Relaxed structures from a DFT study of interstitial O in a stack of amorphous Al2O3 between Mo(110) electrodes with 6.2 more O per nm²

They can include metastable forms and reference structures, such as a clean host or a free molecule. Learned potentials proposed many of the starting structures, and made any amorphous part.

A periodic cell (Al66Mo80O114), relaxed in r2SCAN:
260
Lattice="10.3305 0 0 -0.961 10.8722 0 -0.2995 -0.2662 28.168" pbc="T T T"
Mo 6.478 3.854 0.002
Mo 8.769 5.87 0.001
Mo 6.874 1.133 0.111
Mo 4.244 1.71 0.1
Mo 1.067 5.313 0.092
Mo 3.421 9.942 0.065
Mo 0.82 10.623 0.094
Mo 3.568 7.282 0.187
Mo 2.668 3.48 2.141
Mo -0.449 9.6 2.135
Mo 7.265 10.198 2.137
Mo 2.937 0.742 2.181
Mo 0.273 1.437 2.201
Mo 7.931 2.056 2.198
Mo -0.068 4.172 2.151
Mo 7.663 4.829 2.178
Mo 5.056 5.474 2.247
Mo 2.416 6.186 2.216
Mo -0.23 6.929 2.223
Mo 7.451 7.556 2.17
Mo 4.835 8.197 2.204
Mo 5.577 -0.015 2.259
Mo 5.308 2.735 2.262
Mo 2.158 8.915 2.296
Mo 1.316 2.634 4.213
Mo 9.403 0.396 4.408
Mo 9.132 3.15 4.434
Mo 3.888 4.482 4.431
Mo 1.212 5.213 4.446
Mo 6.291 6.508 4.425
Mo 1.001 7.905 4.436
Mo 8.678 8.58 4.447
Mo 6.8 1.06 4.469
Mo 4.15 1.729 4.479
Mo 6.528 3.761 4.467
Mo 8.906 5.85 4.454
Mo 3.646 7.189 4.472
Mo 6.056 9.232 4.47
Mo 3.459 9.877 4.497
Mo 0.764 10.593 4.462
O 2.292 1.538 5.542
Mo 5.078 5.429 6.642
Mo 7.507 7.569 6.634
Mo 0.309 1.418 6.663
Mo 8.027 2.029 6.719
Mo 5.414 2.676 6.714
Mo 2.714 3.422 6.672
Mo 0.023 4.133 6.691
Mo 7.709 4.8 6.689
Mo 2.451 6.105 6.686
Mo -0.224 6.86 6.73
Mo 4.888 8.121 6.734
Mo -0.424 9.572 6.67
Mo 7.275 10.245 6.738
Mo 2.248 8.801 6.771
Mo 4.723 10.795 6.84
Mo 3.132 0.512 7.01
Mo 9.711 0.538 8.843
Mo 3.962 4.226 8.845
Mo 8.839 5.966 8.781
Mo 6.151 6.196 8.805
Mo 1.605 2.341 8.933
Mo 9.256 3.319 8.907
Mo 1.34 5.072 8.867
Mo 0.987 7.933 8.851
Mo 8.767 8.79 8.932
Mo 4.275 1.583 8.957
Mo 6.67 3.568 8.95
Mo 6.065 8.785 8.978
Mo 0.971 10.468 9.012
Mo 3.585 7.07 9.099
Mo 3.594 9.63 9.068
Mo 6.929 1.081 9.179
O -0.297 4.975 10.143
O 7.521 7.366 10.057
O 7.214 10.258 10.142
O 5.07 0.305 10.348
O 2.656 1.146 10.3
O -0.028 2.145 10.296
O 2.356 3.838 10.266
O 4.612 5.666 10.27
O 1.749 6.618 10.254
O 4.619 8.447 10.602
O 6.553 4.163 10.973
Al 0.25 6.501 11.392
O 7.343 1.425 11.468
Al 3.745 0.335 11.66
Al 2.772 3.178 11.824
Al 5.304 5.105 11.849
Al 7.606 7.21 11.832
Al 8.205 -0.077 11.888
Al -0.06 2.135 12.073
Al 7.331 3.042 12.077
O 0.465 8.171 12.118
O 4.05 2.024 12.211
O 8.941 6.172 12.159
O 9.911 0.408 12.263
O 5.945 6.731 12.337
O 8.022 8.876 12.332
Al 4.647 8.096 12.441
O 1.316 10.434 12.404
Al -0.368 9.761 12.502
O 9.02 3.323 12.556
O 3.693 4.548 12.649
O 0.904 5.462 12.707
O 3.701 9.877 12.67
O 3.095 7.27 12.751
Al 2.036 8.79 12.839
O 1.432 2.696 12.898
O 6.097 3.785 13.321
Al 9.58 4.872 13.37
Al 2.502 5.728 13.397
O 6.596 10.515 13.589
Al 4.709 2.642 13.72
Al 7.773 9.282 14.082
Al 4.801 10.419 14.103
O 5.103 8.551 14.177
O 5.634 1.323 14.331
O -0.811 9.584 14.295
O 8.166 5.334 14.42
O 1.744 8.61 14.555
Al 1.742 3.178 14.763
O 0.083 4.052 14.809
O 3.384 2.44 14.894
Al 6.786 4.31 14.922
O 2.269 5.043 15.027
O 7.435 7.917 15.085
O 7.995 3.023 15.431
O -0.171 6.922 15.433
Al 0.176 8.695 15.493
Al 8.425 6.56 15.607
O 3.712 10.444 15.594
O 5.904 5.826 15.65
Al 5.638 7.681 15.677
Al 2.844 8.993 15.88
Al 4.683 1.427 15.98
O 5.564 3.365 16.079
Al 0.818 5.549 16.103
O 0.958 2.283 16.218
Al 9.607 3.146 16.251
O 3.908 7.682 16.346
O 1.387 9.274 16.819
Al 7.111 2.61 16.915
O 6.343 9.102 17.016
O 9.233 9.108 16.999
O 6.166 1.109 17.099
O -0.436 4.694 17.152
Al 5.577 4.933 17.223
O 8.109 6.636 17.328
O 1.72 6.382 17.434
O 3.477 1.351 17.47
O 8.768 2.11 17.591
Al 1.744 1.697 17.665
Al 7.799 8.338 17.674
O 7.122 4.213 17.799
Al 3.568 6.679 17.771
O 3.867 4.8 17.908
Al 5.701 10.486 17.915
Al 0.223 9.564 18.033
O 5.431 6.623 18.098
Al 8.68 5.228 18.489
O 1.145 0.323 18.621
O 4.189 9.902 18.596
Al 4.165 0.481 18.852
O 1.679 2.974 18.923
Al 1.124 6.813 19.063
Al 2.965 4.154 19.243
O 7.561 0.322 19.305
Al 8.479 1.942 19.324
O 2.956 7.575 19.264
O 0.324 8.539 19.439
O -0.527 6.354 19.489
O 7.578 8.197 19.473
Al 6.27 6.858 19.615
O 9.254 3.779 19.701
O 7.452 5.644 19.898
O 2.166 10.342 19.894
O 5.103 1.353 19.978
O 2.044 5.474 20.024
Al 0.44 3.054 20.187
Al 3.381 9.092 20.156
O -0.356 1.429 20.325
O 7.153 2.732 20.288
Al 9.172 7.862 20.373
Al 1.492 -0.129 20.459
O 3.793 3.51 20.654
O 4.923 6.639 20.74
Al 6.474 0.399 20.796
Al 7.729 4.294 20.937
Al 5.444 2.802 21.04
Al 3.151 6.547 20.958
O 4.747 9.652 21.162
O -0.85 9.82 21.275
O 2.601 8.096 21.669
Al 9.492 0.489 21.832
O 1.99 0.825 21.814
O 1.094 3.547 21.789
O 6.098 4.388 21.862
O 6.915 10.572 21.929
O 6.025 1.532 22.213
Al 2.88 3.8 22.207
O 9.052 7.535 22.168
O 8.858 4.714 22.276
O 8.908 2.118 22.445
O 3.437 5.488 22.404
Al 5.305 5.92 22.417
Al 5.865 9.203 22.462
O 6.249 7.495 22.67
Al -0.37 3.471 22.819
Al -1.008 9.157 23.113
Al 2.988 0.89 23.209
Al 7.37 1.946 23.222
O 3.654 2.585 23.221
Al 8.901 6.145 23.274
Al 2.199 8.546 23.324
O -0.136 0.129 23.472
O 2.825 10.179 23.652
O 0.498 8.577 23.848
O 5.337 9.235 24.17
O 7.097 3.32 24.294
O 0.017 5.799 24.261
O 5.133 5.915 24.315
O 7.907 8.994 24.312
O 0.134 3.031 24.403
O 7.591 6.147 24.431
Al 6.582 7.697 24.549
O 7.368 0.861 24.602
O 2.5 7.315 24.584
Al 0.463 1.265 24.733
O 2.192 1.314 24.755
O 2.546 4.34 24.848
Al 4.112 10.278 24.946
Al 6.434 4.812 25.039
Al 3.475 5.877 25.035
Al 3.519 2.687 25.151
Al 0.675 7.282 25.187
Al 7.507 10.511 25.229
O 4.826 1.145 25.286
Al 0.806 4.476 25.338
Al 6.278 2.162 25.467
O 5.102 3.586 25.692
O 9.881 0.441 25.981
O 1.169 6.001 26.429
O 6.559 7.766 26.44
O -0.384 8.112 26.437
O 4.108 9.466 26.498
O 0.322 3.526 26.839
O 6.989 5.016 26.792
O 4.031 5.922 26.753
O 7.256 2.338 26.934
O 2.953 2.672 26.942
O 6.737 10.436 26.894
Mo 8.353 7.956 27.86
Mo 5.844 6.39 27.959
Mo 5.657 8.964 27.973
Mo 9.348 0.286 28.059
Mo 1.294 2.211 28.149
Mo 9.055 2.725 28.157
Mo 3.778 4.28 28.153
Mo 0.66 7.573 28.151

A periodic cell (Al66Mo80O114), relaxed in r2SCAN:
260
Lattice="10.3305 0 0 -0.961 10.8722 0 -0.2995 -0.2662 28.168" pbc="T T T"
Mo 1.627 2.459 0.006
Mo 9.379 2.979 0.019
Mo 4.081 4.524 0.006
Mo 8.796 5.83 0.033
Mo 3.422 9.937 0.024
Mo 6.935 1.108 0.102
Mo 4.266 1.673 0.096
Mo 1.064 5.264 0.093
Mo 0.832 10.611 0.089
Mo 3.576 7.237 0.177
Mo -0.447 9.565 2.119
Mo 7.317 10.174 2.101
Mo 2.939 0.717 2.192
Mo 0.321 1.416 2.245
Mo 7.99 2.052 2.195
Mo 5.353 2.761 2.231
Mo 2.706 3.44 2.175
Mo 7.711 4.818 2.184
Mo 5.082 5.449 2.238
Mo 2.435 6.139 2.222
Mo -0.218 6.885 2.224
Mo 7.452 7.53 2.165
Mo 4.842 8.146 2.167
Mo 4.656 10.81 2.16
Mo 0.029 4.104 2.255
Mo 2.148 8.869 2.256
O 5.607 0.038 4.177
Mo 9.455 0.4 4.42
Mo 1.535 2.411 4.448
Mo 3.909 4.426 4.446
Mo 6.286 6.521 4.414
Mo 0.922 7.806 4.418
Mo 8.641 8.561 4.438
Mo 7.055 1.267 4.545
Mo 4.151 1.734 4.459
Mo 9.247 3.194 4.454
Mo 6.564 3.783 4.471
Mo 1.253 5.169 4.463
Mo 8.905 5.826 4.472
Mo 3.637 7.156 4.463
Mo 6.049 9.244 4.462
Mo 3.182 9.685 4.503
Mo 0.732 10.551 4.463
Mo 5.066 5.434 6.636
Mo 7.467 7.572 6.633
Mo -0.461 9.577 6.634
Mo 2.979 0.679 6.728
Mo 0.319 1.426 6.676
Mo 5.394 2.704 6.701
Mo 2.709 3.407 6.659
Mo 0.047 4.123 6.715
Mo 7.72 4.828 6.692
Mo 2.431 6.118 6.67
Mo -0.242 6.872 6.731
Mo 4.848 8.128 6.723
Mo 8.033 2.07 6.759
Mo 2.186 8.823 6.751
Mo 7.241 10.262 6.765
Mo 4.671 10.783 6.928
Mo 8.808 5.973 8.784
Mo 6.142 6.23 8.799
Mo 0.947 7.986 8.842
Mo 9.695 0.514 8.886
Mo 4.215 1.636 8.882
Mo 1.587 2.381 8.912
Mo 9.227 3.347 8.928
Mo 3.936 4.268 8.859
Mo 1.345 5.139 8.872
Mo 8.718 8.803 8.916
Mo 0.902 10.55 8.894
Mo 6.642 3.597 8.951
Mo 6.03 8.804 8.961
Mo 3.543 9.707 9.011
Mo 3.566 7.105 9.079
Mo 6.88 1.14 9.186
O -0.308 5.006 10.142
O 7.492 7.403 10.062
O 7.184 10.295 10.143
O 2.626 1.138 10.24
O 5.019 0.366 10.3
O -0.036 2.186 10.296
O 2.32 3.867 10.269
O 4.595 5.704 10.263
O 1.724 6.677 10.254
O 4.541 8.494 10.555
O 6.52 4.198 10.978
Al 0.229 6.537 11.391
O 7.302 1.452 11.484
Al 3.709 0.379 11.625
Al 2.741 3.243 11.836
Al 5.281 5.152 11.847
Al 7.589 7.248 11.833
Al 8.181 -0.041 11.891
Al -0.077 2.171 12.07
Al 7.306 3.076 12.075
O 0.443 8.209 12.111
O 4.006 2.065 12.188
O 8.921 6.205 12.159
O 9.888 0.446 12.26
O 5.918 6.784 12.32
O 8.013 8.914 12.325
Al 4.612 8.146 12.414
O 1.298 10.472 12.396
O 8.998 3.355 12.55
Al -0.389 9.798 12.491
O 3.672 4.601 12.643
O 3.689 9.916 12.641
O 0.886 5.496 12.706
O 3.069 7.31 12.733
Al 2.012 8.829 12.83
O 1.411 2.733 12.901
O 6.074 3.808 13.325
Al 9.564 4.899 13.369
Al 2.481 5.775 13.399
O 6.578 10.535 13.59
Al 4.689 2.656 13.7
Al 7.765 9.311 14.079
Al 4.78 10.443 14.094
O 5.067 8.576 14.167
O 5.617 1.346 14.317
O -0.822 9.614 14.292
O 8.149 5.35 14.419
O 1.733 8.634 14.546
Al 1.732 3.208 14.763
O 0.07 4.076 14.808
O 3.376 2.474 14.886
Al 6.772 4.321 14.925
O 2.254 5.077 15.024
O 7.416 7.933 15.06
O 7.988 3.039 15.433
O -0.185 6.944 15.429
Al 0.166 8.717 15.486
Al 8.409 6.582 15.6
O 3.697 10.47 15.587
O 5.893 5.841 15.653
Al 5.624 7.699 15.658
Al 2.838 9.012 15.872
Al 4.683 1.457 15.978
O 5.558 3.374 16.092
Al 0.806 5.574 16.105
O 0.957 2.306 16.217
Al 9.603 3.164 16.25
O 3.901 7.699 16.345
O 1.378 9.288 16.812
Al 7.11 2.623 16.92
O 6.34 9.108 17.01
O 9.223 9.124 17
O 6.169 1.117 17.092
O -0.439 4.709 17.154
Al 5.574 4.947 17.229
O 8.103 6.651 17.324
O 1.715 6.398 17.434
O 3.48 1.368 17.47
O 8.769 2.121 17.59
Al 1.745 1.71 17.661
Al 7.792 8.35 17.683
O 7.122 4.228 17.8
Al 3.566 6.691 17.77
O 3.862 4.812 17.907
Al 5.697 10.493 17.906
Al 0.219 9.571 18.031
O 5.427 6.631 18.107
Al 8.679 5.238 18.489
O 1.154 0.332 18.619
O 4.187 9.907 18.59
Al 4.163 0.486 18.849
O 1.681 2.98 18.924
Al 1.125 6.818 19.066
Al 2.969 4.159 19.245
O 7.568 0.319 19.297
Al 8.487 1.938 19.323
O 2.958 7.577 19.268
O 0.326 8.542 19.432
O -0.526 6.357 19.491
O 7.579 8.2 19.481
Al 6.271 6.857 19.623
O 9.26 3.78 19.704
O 7.456 5.645 19.902
O 2.17 10.345 19.898
O 5.112 1.348 19.976
O 2.046 5.477 20.027
Al 0.445 3.056 20.19
Al 3.383 9.093 20.155
O -0.345 1.424 20.326
O 7.162 2.728 20.283
Al 9.179 7.867 20.376
Al 1.499 -0.119 20.461
O 3.801 3.505 20.651
O 4.926 6.631 20.749
Al 6.483 0.389 20.79
Al 7.74 4.29 20.935
Al 5.454 2.795 21.037
Al 3.155 6.543 20.965
O 4.758 9.64 21.154
O -0.835 9.815 21.279
O 2.607 8.091 21.676
Al 9.502 0.48 21.836
O 2.002 0.825 21.822
O 1.105 3.541 21.793
O 6.108 4.377 21.858
O 6.927 10.56 21.923
O 6.037 1.519 22.207
Al 2.893 3.787 22.209
O 9.071 7.528 22.172
O 8.871 4.705 22.278
O 8.92 2.11 22.444
O 3.442 5.478 22.408
Al 5.314 5.902 22.421
Al 5.877 9.189 22.454
O 6.262 7.48 22.673
Al -0.359 3.461 22.823
Al -0.987 9.146 23.118
Al 3.011 0.883 23.21
Al 7.379 1.935 23.218
O 3.677 2.579 23.225
Al 8.922 6.135 23.277
Al 2.211 8.53 23.335
O -0.124 0.12 23.478
O 2.839 10.165 23.654
O 0.512 8.561 23.864
O 5.358 9.227 24.163
O 7.099 3.307 24.287
O 0.036 5.779 24.269
O 5.148 5.875 24.314
O 7.931 8.981 24.314
O 0.152 3.014 24.404
O 7.61 6.136 24.432
Al 6.609 7.689 24.545
O 7.402 0.85 24.599
O 2.514 7.293 24.593
Al 0.49 1.253 24.738
O 2.218 1.302 24.759
O 2.57 4.316 24.863
Al 4.133 10.263 24.939
Al 3.495 5.856 25.039
Al 6.462 4.799 25.05
Al 3.548 2.667 25.165
Al 0.69 7.26 25.2
Al 7.542 10.501 25.225
O 4.856 1.132 25.27
Al 0.827 4.45 25.346
Al 6.314 2.139 25.473
O 5.143 3.561 25.747
O 9.92 0.416 25.987
O 1.186 5.97 26.444
O 6.581 7.743 26.431
O -0.376 8.081 26.451
O 4.129 9.433 26.484
O 0.346 3.488 26.843
O 7.034 5.004 26.799
O 4.059 5.888 26.754
O 7.319 2.329 26.919
O 6.766 10.414 26.887
O 2.976 2.641 26.954
Mo 8.366 7.957 27.88
Mo 5.877 6.376 27.952
Mo 5.687 8.937 27.958
Mo 9.384 0.277 28.06
Mo 6.201 3.544 28.143
Mo 0.672 7.525 28.156

A periodic cell (Al66Mo80O114), relaxed in r2SCAN:
260
Lattice="10.3305 0 0 -0.961 10.8722 0 -0.2995 -0.2662 28.168" pbc="T T T"
Mo 1.634 2.469 0.013
Mo 9.39 2.975 0.016
Mo 6.511 3.823 0.002
Mo 8.803 5.827 0.025
Mo 3.441 9.939 0.049
Mo 6.906 1.108 0.107
Mo 4.252 1.682 0.125
Mo 1.081 5.276 0.097
Mo 0.875 10.632 0.119
Mo 3.58 7.252 0.182
Mo -0.475 9.542 2.099
Mo 7.267 10.171 2.125
Mo 2.953 0.713 2.202
Mo 0.286 1.395 2.246
Mo 7.973 2.033 2.206
Mo 5.356 2.757 2.235
Mo 2.696 3.463 2.174
Mo 0.021 4.087 2.241
Mo 7.709 4.79 2.189
Mo 5.086 5.477 2.243
Mo 2.436 6.15 2.22
Mo -0.224 6.859 2.225
Mo 7.453 7.521 2.172
Mo 4.837 8.184 2.194
Mo 4.651 10.842 2.236
Mo 2.149 8.861 2.267
Mo 9.363 0.359 4.427
Mo 3.912 4.486 4.444
Mo 6.281 6.489 4.421
Mo 0.993 7.834 4.424
Mo 8.59 8.487 4.438
Mo 0.467 10.366 4.407
O 3.028 0.595 4.478
Mo 6.832 1.071 4.476
Mo 4.403 1.96 4.472
Mo 1.473 2.444 4.456
Mo 9.215 3.111 4.461
Mo 6.637 3.832 4.458
Mo 1.248 5.141 4.46
Mo 8.946 5.831 4.473
Mo 3.641 7.199 4.46
Mo 6.023 9.217 4.466
Mo 3.45 9.867 4.477
Mo 5.076 5.452 6.639
Mo 7.48 7.554 6.634
Mo 2.963 0.709 6.738
Mo 0.293 1.398 6.679
Mo 8.009 2.043 6.734
Mo 5.41 2.725 6.709
Mo 2.706 3.424 6.657
Mo 0.038 4.112 6.722
Mo 7.718 4.804 6.699
Mo 2.434 6.126 6.672
Mo -0.239 6.841 6.728
Mo 4.851 8.136 6.724
Mo 2.204 8.809 6.731
Mo -0.471 9.569 6.652
Mo 5.647 -0.062 6.834
Mo 7.226 10.241 6.761
Mo 8.823 5.978 8.787
Mo 6.132 6.222 8.812
Mo 0.975 7.982 8.83
Mo 9.687 0.526 8.881
Mo 4.211 1.599 8.867
Mo 1.579 2.37 8.907
Mo 9.234 3.321 8.924
Mo 3.93 4.273 8.854
Mo 1.346 5.119 8.868
Mo 8.729 8.772 8.915
Mo 0.933 10.536 8.884
Mo 6.65 3.584 8.951
Mo 6.039 8.809 8.958
Mo 3.543 9.704 9.002
Mo 3.571 7.102 9.075
Mo 6.886 1.122 9.183
O -0.305 4.993 10.142
O 7.491 7.396 10.061
O 7.177 10.305 10.144
O 2.626 1.144 10.242
O 1.726 6.667 10.246
O 5.021 0.351 10.293
O -0.032 2.17 10.303
O 2.327 3.854 10.263
O 4.587 5.701 10.27
O 4.539 8.496 10.551
O 6.533 4.208 10.974
Al 0.232 6.532 11.384
O 7.296 1.458 11.481
Al 3.707 0.375 11.62
Al 2.745 3.23 11.831
Al 7.591 7.245 11.834
Al 8.177 -0.033 11.89
Al 5.284 5.148 11.85
Al -0.075 2.166 12.077
Al 7.308 3.08 12.074
O 0.445 8.204 12.107
O 4.013 2.058 12.187
O 8.922 6.2 12.155
O 9.884 0.444 12.267
O 5.917 6.784 12.317
O 8.018 8.911 12.323
Al 4.611 8.145 12.412
O 1.295 10.468 12.389
O 9 3.353 12.55
Al -0.393 9.792 12.486
O 3.673 4.591 12.645
O 3.686 9.916 12.639
O 0.887 5.493 12.702
O 3.07 7.306 12.731
Al 2.011 8.827 12.827
O 1.414 2.729 12.902
O 6.072 3.813 13.321
Al 9.565 4.899 13.367
Al 2.481 5.771 13.396
O 6.575 10.534 13.585
Al 4.688 2.658 13.699
Al 7.765 9.312 14.075
Al 4.777 10.446 14.091
O 5.066 8.578 14.164
O 5.619 1.35 14.317
O -0.821 9.613 14.289
O 8.149 5.353 14.416
O 1.733 8.634 14.544
Al 1.731 3.208 14.765
O 0.07 4.076 14.806
O 3.375 2.474 14.886
Al 6.771 4.325 14.924
O 2.253 5.078 15.024
O 7.415 7.934 15.057
O 7.986 3.043 15.432
O -0.186 6.945 15.426
Al 0.166 8.718 15.482
O 5.891 5.845 15.65
Al 8.408 6.584 15.598
O 3.695 10.473 15.584
Al 5.623 7.704 15.658
Al 2.836 9.015 15.87
Al 4.682 1.461 15.977
O 5.556 3.379 16.09
Al 0.806 5.578 16.105
O 0.956 2.308 16.219
Al 9.602 3.168 16.251
O 3.9 7.704 16.343
O 1.376 9.292 16.808
Al 7.108 2.628 16.919
O 6.339 9.113 17.004
O 9.22 9.124 16.996
O 6.167 1.122 17.091
O -0.44 4.715 17.152
Al 5.572 4.952 17.227
O 8.1 6.654 17.321
O 1.713 6.406 17.433
O 3.48 1.371 17.47
O 8.767 2.127 17.589
Al 1.745 1.713 17.664
Al 7.789 8.352 17.68
O 7.12 4.233 17.799
Al 3.565 6.696 17.768
O 3.86 4.818 17.905
Al 5.7 10.498 17.904
Al 0.214 9.578 18.024
O 5.426 6.637 18.104
Al 8.68 5.246 18.49
O 1.154 0.334 18.621
O 4.191 9.911 18.587
Al 4.169 0.491 18.847
O 1.679 2.985 18.924
Al 1.126 6.829 19.066
Al 2.966 4.165 19.243
O 7.566 0.325 19.296
Al 8.482 1.945 19.322
O 2.957 7.583 19.265
O 0.328 8.566 19.44
O -0.528 6.379 19.485
O 7.574 8.207 19.478
Al 6.27 6.863 19.621
O 9.261 3.793 19.702
O 7.456 5.652 19.901
O 2.181 10.349 19.894
O 5.113 1.354 19.977
O 2.043 5.484 20.026
Al 0.441 3.057 20.188
Al 3.391 9.096 20.152
O -0.358 1.433 20.323
O 7.161 2.737 20.282
Al 9.173 7.884 20.38
Al 1.504 -0.152 20.456
O 3.8 3.512 20.649
O 4.924 6.638 20.746
Al 6.484 0.395 20.792
Al 7.739 4.297 20.935
Al 5.454 2.802 21.038
Al 3.153 6.547 20.964
O 4.759 9.646 21.155
O -0.85 9.81 21.276
O 2.604 8.096 21.672
Al 9.504 0.485 21.833
O 1.989 0.805 21.816
O 1.103 3.54 21.792
O 6.107 4.384 21.86
O 6.926 10.567 21.926
O 6.04 1.528 22.209
Al 2.889 3.792 22.206
O 9.063 7.53 22.174
O 8.869 4.707 22.279
O 8.921 2.112 22.45
O 3.441 5.482 22.407
Al 5.312 5.911 22.419
Al 5.877 9.195 22.457
O 6.26 7.486 22.672
Al -0.36 3.464 22.826
Al -0.996 9.149 23.122
Al 2.998 0.88 23.205
Al 7.382 1.935 23.224
O 3.665 2.575 23.216
Al 8.916 6.137 23.278
Al 2.206 8.533 23.331
O -0.124 0.12 23.476
O 2.833 10.167 23.652
O 0.507 8.562 23.859
O 5.351 9.228 24.165
O 7.108 3.308 24.296
O 0.031 5.779 24.269
O 5.145 5.889 24.313
O 7.923 8.985 24.319
O 0.147 3.017 24.409
O 7.605 6.139 24.435
Al 6.601 7.691 24.549
O 7.395 0.851 24.607
O 2.51 7.296 24.588
Al 0.482 1.252 24.739
O 2.211 1.302 24.758
O 2.565 4.319 24.858
Al 4.125 10.268 24.939
Al 6.453 4.8 25.047
Al 3.49 5.859 25.035
Al 3.543 2.666 25.159
Al 0.687 7.261 25.195
Al 7.53 10.5 25.238
O 4.851 1.136 25.265
Al 0.825 4.453 25.347
Al 6.305 2.147 25.475
O 5.128 3.567 25.718
O 9.909 0.422 25.99
O 1.187 5.975 26.443
O 6.578 7.748 26.44
O -0.38 8.076 26.443
O 4.122 9.443 26.486
O 7.016 4.999 26.802
O 4.055 5.902 26.75
O 7.299 2.318 26.937
O 0.348 3.494 26.85
O 6.768 10.411 26.904
O 2.98 2.651 26.954
Mo 8.369 7.924 27.867
Mo 5.862 6.372 27.959
Mo 5.667 8.937 27.969
Mo 9.383 0.284 28.063
Mo 0.678 7.539 28.148
Mo 3.793 4.265 28.162
